Relaxed structures: MgBr2 on WS2

In the stack, the two sheets are strained by up to about 3% to share a cell.

The stack (Br18Mg9S26W13), relaxed in r2SCAN+rVV10:
66
Lattice="11.4561 0 0 5.7281 9.9213 0 0 0 23.7132" pbc="T T F"
S 6.608 0.257 7
S 3.526 1.019 7.001
S 11.897 1.784 6.998
S 8.813 2.548 6.999
S 5.729 3.31 7.003
S 2.645 4.073 7.001
S 11.017 4.837 7.001
S 7.932 5.599 7.002
S 4.847 6.361 7.002
S 13.218 7.126 7.002
S 10.133 7.888 7.003
S 7.051 8.65 7
S 15.421 9.413 6.998
W 0 0.001 8.557
W 8.372 0.767 8.558
W 5.287 1.529 8.565
W 2.204 2.292 8.562
W 10.576 3.055 8.559
W 7.492 3.818 8.564
W 4.407 4.581 8.565
W 12.78 5.344 8.564
W 9.694 6.107 8.565
W 6.609 6.87 8.564
W 14.981 7.634 8.561
W 11.896 8.399 8.564
W 8.812 9.16 8.564
S 6.612 0.26 10.125
S 3.524 1.018 10.127
S 11.897 1.779 10.117
S 8.817 2.547 10.121
S 5.73 3.309 10.13
S 2.644 4.071 10.127
S 11.019 4.834 10.126
S 7.932 5.598 10.129
S 4.845 6.364 10.126
S 13.219 7.128 10.126
S 10.134 7.888 10.129
S 7.046 8.651 10.122
S 15.422 9.418 10.116
Br 4.129 2.376 13.693
Br 7.944 2.373 13.698
Br 11.765 2.379 13.701
Br 6.041 5.681 13.694
Br 9.855 5.684 13.692
Br 13.676 5.68 13.693
Br 7.954 8.991 13.698
Br 11.766 8.986 13.693
Br 15.588 8.984 13.703
Mg 0.307 0.159 15.215
Mg 4.125 0.159 15.215
Mg 7.944 0.16 15.214
Mg 2.217 3.467 15.214
Mg 6.035 3.467 15.214
Mg 9.854 3.468 15.213
Mg 4.125 6.773 15.215
Mg 7.944 6.773 15.215
Mg 11.762 6.774 15.214
Br 2.22 1.273 16.714
Br 6.039 1.272 16.713
Br 9.858 1.273 16.713
Br 4.13 4.58 16.714
Br 7.949 4.58 16.713
Br 11.767 4.581 16.714
Br 6.04 7.887 16.714
Br 9.858 7.887 16.714
Br 13.676 7.887 16.714
